Relaxed structures: La2CrGa6

One point defect at a time was put into La2CrGa6: Ga-on-Cr antisite; La vacancy; Cr interstitial. The perfect cell has 36 atoms. Its lattice was held, and the atoms relaxed.

La2CrGa6 (Fm-3m), spin-polarized, not the ground state, relaxed in PBEsol:
{"group": "Fm-3m", "cell": {"a": 8.886}, "sites": [["Cr", "4a", 0, 0, 0], ["Ga", "24e", 0, 0, 0.2826], ["La", "8c", 0.25, 0.25, 0.25]]}

A neutral Ga-on-Cr antisite in La2CrGa6 (Fm-3m), 36-atom cell, spin-polarized, not the ground state, relaxed in PBEsol:
{"group": "Pm-3m", "cell": {"a": 8.886}, "sites": [["Cr", "3c", 0, 0.5, 0.5], ["Ga", "1a", 0, 0, 0], ["Ga", "6e", 0, 0, 0.3006], ["Ga", "6f", 0.2833, 0.5, 0.5], ["Ga", "12h", 0, 0.222, 0.5], ["La", "8g", 0.2506, 0.2506, 0.2506]]}

A neutral La vacancy in La2CrGa6 (Fm-3m), 36-atom cell, spin-polarized, not the ground state, relaxed in PBEsol:
{"group": "P-43m", "cell": {"a": 8.886}, "sites": [["Cr", "4e", 0.2615, 0.2615, 0.7385], ["Ga", "12i", 0.0178, 0.2321, 0.2321], ["Ga", "12i", 0.2465, 0.2465, 0.4605], ["La", "1b", 0.5, 0.5, 0.5], ["La", "3c", 0, 0.5, 0.5], ["La", "3d", 0, 0, 0.5]]}

A neutral Cr interstitial in La2CrGa6 (Fm-3m), 36-atom cell, spin-polarized, not the ground state, relaxed in PBEsol (doubtful):
37
Lattice="0 -8.8865 0 0 0 8.8865 -8.8865 0 0" pbc="T T T"
Ga -6.389 -8.88 0.009
Cr -0.01 -8.815 0.045
Ga -8.715 -6.334 0.046
Ga -2.514 -0.019 0.033
Cr -5.894 -5.445 0.984
Ga -8.718 -4.492 1.889
Ga -4.39 -0.085 1.954
La -2.213 -6.648 2.201
La -2.202 -2.288 2.22
La -6.674 -2.211 2.208
La -6.711 -6.964 2.523
Ga -4.404 -4.429 2.591
Ga -0.108 -0.074 2.551
Ga -6.391 -4.454 4.439
Cr -0.013 -4.491 4.371
Ga -4.455 -2.528 4.41
Ga -2.007 -0.009 4.448
Ga -0.109 -6.998 4.513
Ga -4.39 -6.402 4.524
Ga -2.517 -4.482 4.455
Ga -0.051 -1.981 4.459
Ga -7.075 -0.104 4.544
Cr -4.521 -0.016 4.453
Ga -4.446 -4.442 6.342
Ga -0.051 -0.02 6.421
La -2.292 -2.206 6.643
La -6.641 -2.134 6.576
La -6.673 -6.655 6.65
La -2.2 -6.666 6.726
Ga -0.077 -4.402 6.829
Ga -4.453 -8.859 6.965
Ga -7.146 -4.098 8.543
Cr -4.417 -4.413 8.849
Ga -1.839 -4.408 8.847
Ga -0.079 -2.388 8.842
Ga -4.394 -7.042 8.863
Ga -4.444 -1.904 8.881
